Relaxed structures from a DFT study of Be on In's site at the In core of the 90° Shockley partial in InP (F-43m)

They can include metastable forms and reference structures, such as a clean host or a free molecule. Learned potentials proposed many of the starting structures, and made any amorphous part.

The defect in the dipole's cell (BeIn287P288, charge -1), relaxed in r2SCAN:
576
Lattice="20.4103 -20.5032 0.021 22.9027 20.5032 -0.0398 0 0 16.707" pbc="T T T"
In 23.656 -16.66 0.028
P 11.417 -10.662 0.022
In 28.293 -9.86 0.012
P 21.139 -7.263 0.002
P 28.308 -7.294 0.008
In 23.549 -6.402 0
In 30.702 -6.446 0.026
In 8.955 -6.345 0.017
P 30.781 -3.875 0.01
P 37.692 -3.932 -0.001
P 8.858 -3.79 0.018
P 23.696 -3.839 -0.005
In 3.967 -2.969 0.008
In 18.927 -2.982 -0.003
In 1.113 0.432 0.003
In 8.179 0.421 0.032
P 36.88 2.938 -0.007
P 22.064 2.99 -0.012
P 14.954 3.133 0.013
In 10.312 3.876 0.023
In 17.336 3.903 0.006
In 24.48 3.864 -0.015
P 17.435 6.447 0.006
P 24.598 6.42 -0.007
P 31.883 6.364 0.038
In 19.824 7.281 -0.004
In 27.018 7.269 -0.001
In 34.308 7.258 -0.007
P 12.645 9.783 -0.013
P 19.839 9.833 0.004
P 27.055 9.831 -0.006
In 15.035 10.617 0.032
In 22.233 10.694 -0.009
In 29.474 10.694 0.007
P 22.183 13.252 -0.015
P 29.444 13.257 -0.015
In 17.388 14.021 -0.004
In 24.588 14.109 -0.021
In 19.638 17.494 -0.032
P 3.534 -0.433 0.067
In 31.865 3.784 0.112
P 15.005 13.17 0.087
In 14.479 0.624 0.225
In 33.183 -3.095 0.289
P 33.93 -0.62 0.901
In 11.989 0.729 1.541
P 36.003 -0.631 1.743
P 12.753 -3.706 1.938
In 12.673 -6.282 2.032
P 30.051 -0.502 2.006
In 25.385 0.443 1.99
In 40.847 0.449 2.039
In 23.225 17.514 2.049
P 22.839 20.06 2.045
P 17.629 -17.505 2.089
In 20.046 -16.648 2.094
P 19.917 -14.093 2.092
P 27.094 -14.07 2.065
In 15.033 -13.261 2.097
In 22.329 -13.244 2.091
P 15.037 -10.682 2.093
P 22.288 -10.685 2.087
P 29.459 -10.742 2.093
In 31.853 -9.923 2.095
In 10.216 -9.752 2.115
In 17.466 -9.821 2.094
In 24.691 -9.829 2.089
P 31.843 -7.378 2.094
P 17.518 -7.254 2.099
P 24.722 -7.27 2.086
P 10.233 -7.167 2.102
In 19.946 -6.403 2.092
In 27.125 -6.436 2.085
P 27.228 -3.873 2.076
P 5.228 -3.805 2.107
P 20.099 -3.842 2.096
In 36.512 -3.147 2.102
In 22.523 -2.968 2.079
In 29.623 -3.046 2.094
In 7.651 -2.885 2.146
In 15.278 -2.916 2.06
P 15.888 -0.431 2.11
P 22.945 -0.427 2.057
In 4.788 0.442 2.133
In 18.262 0.429 2.103
P 4.451 2.99 2.091
P 18.492 2.985 2.083
P 25.705 2.992 2.061
In 35.546 3.724 2.08
In 28.159 3.826 2.072
In 6.846 3.881 2.105
In 13.684 3.935 2.083
In 20.884 3.853 2.081
P 35.508 6.322 2.068
P 21.002 6.411 2.085
P 28.243 6.394 2.081
P 13.83 6.472 2.088
In 9.108 7.197 2.099
In 30.676 7.246 2.131
In 16.227 7.253 2.095
In 23.401 7.28 2.084
P 16.239 9.802 2.116
P 23.437 9.84 2.082
P 30.707 9.827 2.096
In 18.627 10.657 2.094
In 25.847 10.703 2.081
P 18.583 13.211 2.094
P 25.815 13.265 2.071
In 20.968 14.085 2.077
In 28.231 14.14 2.076
P 20.836 16.642 2.058
In 34.221 -6.553 2.223
P 11.289 3.128 2.24
P 7.24 -0.351 2.259
P 33.033 2.884 2.25
P 34.165 -4.01 2.409
In 32.352 0.414 2.651
P 12.317 -0.399 3.875
In 28.829 0.426 4.038
In 37.084 0.427 3.992
In 11.643 -2.854 4.095
P 26.446 -0.443 4.129
P 39.561 -0.44 4.056
P 14.904 2.976 4.122
P 36.851 2.972 4.149
P 8.175 3.226 4.13
In 39.294 3.841 4.13
Be 10.257 3.955 4.115
P 10.261 6.177 4.111
P 24.438 16.651 4.142
In 19.633 17.522 4.133
P 21.239 -17.517 4.18
In 23.647 -16.664 4.183
P 16.278 -14.102 4.18
P 23.513 -14.108 4.177
In 25.919 -13.264 4.168
In 18.702 -13.246 4.178
P 11.421 -10.673 4.195
P 18.678 -10.685 4.177
P 25.858 -10.706 4.173
In 28.263 -9.897 4.168
In 13.836 -9.759 4.172
In 21.095 -9.832 4.176
P 21.141 -7.272 4.175
P 28.251 -7.348 4.174
P 13.861 -7.176 4.152
In 30.66 -6.605 4.186
In 16.313 -6.359 4.183
In 23.547 -6.406 4.171
In 9.033 -6.221 4.193
P 30.641 -4.077 4.166
P 37.699 -3.913 4.204
P 16.433 -3.797 4.189
P 23.687 -3.848 4.166
P 9.07 -3.619 4.198
In 3.94 -2.981 4.184
In 18.898 -2.962 4.178
In 26.093 -2.993 4.161
P 3.537 -0.442 4.174
P 19.355 -0.43 4.23
In 1.137 0.435 4.15
In 14.713 0.409 4.197
In 21.784 0.437 4.175
P 29.355 2.947 4.183
P 22.079 2.989 4.164
In 17.286 3.828 4.163
In 24.497 3.856 4.154
P 17.404 6.388 4.179
P 24.615 6.42 4.164
P 31.879 6.355 4.243
In 12.568 7.209 4.167
In 19.794 7.246 4.172
In 34.31 7.243 4.164
In 27.033 7.284 4.166
P 12.618 9.769 4.174
P 19.826 9.804 4.176
P 27.081 9.853 4.164
In 15.021 10.578 4.21
In 22.219 10.676 4.17
In 29.502 10.742 4.175
P 22.175 13.235 4.163
P 29.511 13.323 4.159
In 17.381 14.029 4.188
In 24.577 14.097 4.157
In 8.4 0.669 4.349
In 31.849 3.775 4.332
P 15.016 13.128 4.263
In 32.926 -3.132 4.488
P 32.253 -0.639 5.127
In 10.862 0.69 5.638
P 30.174 -0.636 5.949
P 11.28 3.198 5.931
P 36.12 -0.504 6.137
In 40.819 0.433 6.147
In 9.11 7.186 6.142
P 29.46 -10.746 6.241
In 29.583 -3.132 6.238
In 25.357 0.458 6.246
P 4.441 2.991 6.234
In 13.706 3.842 6.188
In 20.877 3.839 6.249
In 6.847 3.866 6.171
In 28.125 3.856 6.245
P 13.825 6.405 6.229
P 25.807 13.249 6.243
In 20.969 14.093 6.247
In 28.222 14.121 6.24
P 20.833 16.653 6.225
In 23.222 17.525 6.226
P 22.849 20.075 6.193
P 17.606 -17.516 6.261
In 20.03 -16.661 6.265
P 19.906 -14.103 6.269
P 27.095 -14.081 6.264
In 22.321 -13.254 6.265
In 15.074 -13.218 6.269
P 15.053 -10.651 6.257
P 22.279 -10.693 6.267
In 31.846 -9.902 6.279
In 10.218 -9.756 6.282
In 17.482 -9.81 6.264
In 24.682 -9.837 6.255
P 31.842 -7.355 6.297
P 17.53 -7.251 6.258
P 24.707 -7.28 6.262
P 10.232 -7.17 6.278
In 27.113 -6.464 6.263
In 19.955 -6.402 6.262
In 12.673 -6.287 6.265
P 27.192 -3.906 6.261
P 5.211 -3.829 6.261
P 20.105 -3.846 6.256
P 12.744 -3.706 6.27
In 36.503 -3.054 6.275
In 22.528 -2.976 6.258
In 7.62 -2.88 6.253
In 15.25 -2.905 6.301
P 7.014 -0.392 6.277
P 22.951 -0.437 6.261
In 4.639 0.433 6.291
In 18.114 0.433 6.309
P 18.473 2.978 6.253
P 25.686 3.003 6.254
In 35.638 3.847 6.279
P 20.997 6.4 6.257
P 28.233 6.417 6.263
P 35.557 6.408 6.254
In 16.21 7.235 6.266
In 23.399 7.267 6.251
In 30.663 7.272 6.307
P 16.236 9.787 6.295
P 23.434 9.828 6.255
P 30.702 9.846 6.27
In 18.625 10.642 6.263
In 25.845 10.688 6.252
P 18.591 13.196 6.265
In 34.231 -6.544 6.365
P 15.658 -0.373 6.422
P 33.218 2.941 6.432
P 34.189 -3.995 6.484
In 33.842 0.463 6.822
P 10.588 -0.392 8.005
In 11.273 -2.861 8.249
In 29.126 0.433 8.192
In 37.359 0.404 8.169
In 10.311 3.882 8.177
P 21.245 -17.515 8.348
In 23.657 -16.661 8.337
In 25.913 -13.215 8.329
P 25.878 -10.662 8.344
In 28.293 -9.86 8.322
P 28.308 -7.294 8.346
P 13.894 -7.222 8.33
P 16.484 -3.837 8.349
P 23.695 -3.839 8.35
In 26.103 -2.967 8.343
P 39.744 -0.453 8.28
P 19.362 -0.449 8.347
P 26.641 -0.436 8.261
In 21.764 0.441 8.33
P 36.88 2.938 8.346
P 7.938 2.993 8.307
P 22.065 2.99 8.343
P 29.389 2.976 8.312
P 14.948 3.109 8.296
In 17.329 3.894 8.332
In 24.481 3.864 8.341
In 39.297 3.855 8.324
P 10.25 6.435 8.289
P 24.598 6.42 8.347
In 12.648 7.235 8.313
In 19.821 7.277 8.347
In 34.308 7.258 8.347
P 12.645 9.783 8.335
P 27.055 9.831 8.347
In 22.232 10.692 8.343
P 22.183 13.252 8.337
P 29.445 13.259 8.338
In 17.388 14.021 8.349
In 24.588 14.109 8.331
P 24.457 16.665 8.314
In 19.638 17.494 8.322
P 16.282 -14.088 8.361
P 23.522 -14.101 8.351
In 18.706 -13.236 8.359
P 11.417 -10.662 8.376
P 18.677 -10.674 8.358
In 13.844 -9.791 8.353
In 21.095 -9.824 8.355
P 21.138 -7.262 8.357
In 16.336 -6.389 8.352
In 23.549 -6.402 8.352
In 30.701 -6.446 8.372
In 8.955 -6.342 8.366
P 30.781 -3.875 8.361
P 37.692 -3.931 8.352
P 8.856 -3.786 8.359
In 3.968 -2.968 8.356
In 18.929 -2.983 8.352
P 3.54 -0.433 8.414
In 1.116 0.432 8.352
In 8.192 0.427 8.37
P 17.432 6.439 8.353
P 31.883 6.363 8.392
In 27.018 7.27 8.353
P 19.838 9.83 8.354
In 15.036 10.617 8.382
In 29.474 10.696 8.36
P 15.005 13.17 8.44
In 31.865 3.783 8.467
In 33.183 -3.095 8.64
In 14.531 0.594 8.553
P 33.93 -0.62 9.254
In 12.042 0.609 9.83
P 36.003 -0.629 10.096
P 12.748 -3.7 10.28
In 25.385 0.442 10.346
P 11.407 3.056 10.326
P 17.635 -17.502 10.439
In 20.054 -16.647 10.439
P 19.919 -14.093 10.443
P 27.085 -14.061 10.415
In 22.331 -13.246 10.438
P 15.037 -10.681 10.448
P 22.291 -10.687 10.439
P 29.45 -10.689 10.427
In 31.858 -9.91 10.436
In 17.467 -9.82 10.45
In 24.694 -9.829 10.436
P 31.844 -7.367 10.445
P 24.723 -7.271 10.437
In 19.946 -6.402 10.448
In 27.128 -6.441 10.43
In 12.672 -6.278 10.383
P 27.23 -3.877 10.426
In 22.523 -2.968 10.435
In 29.623 -3.047 10.445
In 15.277 -2.918 10.414
P 30.051 -0.502 10.359
P 22.943 -0.426 10.415
In 40.851 0.451 10.391
P 4.402 2.981 10.42
P 18.48 2.988 10.424
P 25.704 2.991 10.418
In 35.548 3.725 10.434
In 28.158 3.825 10.427
In 6.772 3.895 10.37
In 13.773 3.938 10.387
In 20.876 3.853 10.431
P 35.509 6.323 10.423
P 21 6.41 10.437
P 28.242 6.394 10.435
P 13.836 6.474 10.428
In 9.073 7.268 10.369
In 16.237 7.258 10.443
In 23.399 7.279 10.437
P 23.435 9.84 10.434
P 30.707 9.827 10.449
In 18.632 10.659 10.445
In 25.845 10.702 10.434
P 18.585 13.214 10.447
P 25.813 13.263 10.424
In 20.97 14.086 10.429
In 28.23 14.136 10.429
P 20.839 16.644 10.411
In 23.227 17.515 10.401
P 22.843 20.062 10.396
In 15.034 -13.261 10.452
In 10.215 -9.75 10.468
P 17.518 -7.253 10.456
P 10.231 -7.164 10.453
P 5.225 -3.808 10.458
P 20.099 -3.841 10.453
In 36.513 -3.143 10.455
In 7.65 -2.899 10.489
P 15.9 -0.433 10.476
In 4.795 0.437 10.48
In 18.271 0.43 10.462
In 30.676 7.246 10.485
P 16.243 9.806 10.467
In 34.224 -6.547 10.574
P 7.249 -0.365 10.595
P 33.035 2.885 10.604
P 34.166 -4.005 10.762
In 32.352 0.414 11.003
P 12.308 -0.402 12.223
In 37.086 0.429 12.345
In 11.644 -2.868 12.445
P 39.565 -0.435 12.409
In 28.83 0.425 12.392
P 21.235 -17.516 12.533
In 23.641 -16.661 12.535
P 16.28 -14.101 12.533
P 23.511 -14.107 12.531
In 25.91 -13.257 12.523
In 18.706 -13.247 12.531
P 11.421 -10.671 12.548
P 18.681 -10.687 12.531
P 25.856 -10.702 12.526
In 28.256 -9.884 12.522
In 13.835 -9.755 12.526
In 21.099 -9.834 12.529
P 21.144 -7.274 12.528
P 28.251 -7.339 12.528
P 13.858 -7.17 12.506
In 30.662 -6.601 12.54
In 16.311 -6.354 12.539
In 23.55 -6.408 12.524
In 9.031 -6.225 12.546
P 30.642 -4.074 12.519
P 16.428 -3.791 12.549
P 23.689 -3.85 12.52
In 3.942 -2.983 12.537
In 18.895 -2.958 12.534
In 26.096 -2.998 12.515
P 3.543 -0.442 12.524
P 26.447 -0.448 12.483
In 1.14 0.436 12.502
In 21.782 0.438 12.533
P 29.356 2.946 12.537
P 14.904 2.979 12.471
P 22.069 2.991 12.518
P 36.856 2.974 12.502
P 7.878 3.107 12.49
In 17.293 3.83 12.515
In 39.301 3.842 12.483
In 10.272 3.934 12.462
In 24.49 3.855 12.508
P 17.403 6.39 12.532
P 24.613 6.419 12.517
P 10.256 6.478 12.469
In 19.796 7.247 12.525
In 34.311 7.245 12.517
In 12.652 7.282 12.518
In 27.031 7.282 12.519
P 12.64 9.825 12.526
P 19.826 9.805 12.53
P 27.079 9.852 12.518
In 22.22 10.677 12.524
In 29.501 10.74 12.528
P 22.175 13.236 12.517
P 29.509 13.32 12.512
In 17.392 14.041 12.541
In 24.577 14.097 12.51
P 24.439 16.653 12.495
In 19.638 17.528 12.486
P 37.704 -3.904 12.557
P 9.065 -3.622 12.551
P 19.351 -0.426 12.596
In 14.708 0.407 12.555
P 31.88 6.355 12.596
In 15.047 10.608 12.563
P 15.026 13.151 12.617
In 8.371 0.592 12.734
In 31.849 3.775 12.686
In 32.927 -3.129 12.841
P 32.253 -0.638 13.481
In 10.846 0.606 14.037
P 30.175 -0.636 14.303
P 36.122 -0.502 14.49
In 40.822 0.436 14.5
P 22.852 20.077 14.546
P 17.611 -17.514 14.617
In 20.037 -16.661 14.626
P 19.908 -14.103 14.624
P 27.085 -14.067 14.626
In 22.322 -13.256 14.624
In 15.075 -13.217 14.621
P 22.282 -10.695 14.621
P 29.452 -10.693 14.615
P 15.053 -10.65 14.609
In 31.854 -9.888 14.643
In 10.217 -9.755 14.635
In 17.483 -9.811 14.616
In 24.684 -9.836 14.615
P 17.531 -7.251 14.61
P 24.709 -7.28 14.617
P 10.231 -7.169 14.633
In 27.116 -6.468 14.625
In 19.956 -6.402 14.614
In 12.67 -6.282 14.621
P 27.194 -3.909 14.618
P 5.203 -3.839 14.618
P 20.106 -3.847 14.608
P 12.735 -3.699 14.632
In 29.585 -3.133 14.594
In 36.505 -3.051 14.629
In 22.529 -2.977 14.61
In 7.616 -2.911 14.619
P 22.952 -0.438 14.615
In 4.627 0.43 14.65
In 25.358 0.456 14.598
P 4.392 2.986 14.612
P 18.458 2.983 14.618
P 25.685 3.002 14.605
P 11.411 3.055 14.564
In 20.867 3.838 14.606
In 35.64 3.847 14.631
In 6.774 3.886 14.616
In 13.805 3.855 14.583
In 28.124 3.855 14.597
P 13.83 6.415 14.591
P 20.994 6.4 14.612
P 28.232 6.416 14.615
P 35.558 6.408 14.607
In 16.221 7.241 14.624
In 9.076 7.258 14.582
In 23.397 7.265 14.605
P 16.239 9.793 14.65
P 23.432 9.827 14.609
P 30.702 9.845 14.624
In 18.63 10.645 14.619
In 25.843 10.685 14.606
P 18.593 13.199 14.619
P 25.803 13.245 14.597
In 20.971 14.095 14.602
In 28.218 14.113 14.595
P 20.835 16.655 14.579
In 23.224 17.527 14.581
P 31.844 -7.344 14.653
In 34.234 -6.536 14.721
In 15.241 -2.892 14.66
P 6.994 -0.428 14.664
In 18.095 0.437 14.67
In 30.663 7.272 14.66
P 34.19 -3.99 14.839
P 15.629 -0.354 14.796
P 33.22 2.941 14.785
In 33.842 0.463 15.176
P 10.585 -0.395 16.426
In 29.127 0.433 16.545
In 37.359 0.404 16.524
In 11.276 -2.863 16.632
P 39.745 -0.453 16.633
P 26.643 -0.436 16.614
P 21.244 -17.515 16.717
P 16.282 -14.089 16.714
P 23.52 -14.101 16.712
In 18.706 -13.237 16.714
In 25.911 -13.212 16.709
P 18.677 -10.675 16.711
P 25.877 -10.659 16.704
In 13.844 -9.79 16.706
In 21.095 -9.825 16.709
P 13.894 -7.221 16.683
In 16.335 -6.388 16.703
P 16.483 -3.836 16.699
In 26.103 -2.967 16.696
P 19.358 -0.449 16.698
In 21.76 0.441 16.682
P 7.935 2.989 16.683
P 29.39 2.976 16.664
In 39.297 3.855 16.678
P 10.251 6.43 16.664
In 12.648 7.234 16.686
P 24.456 16.665 16.669
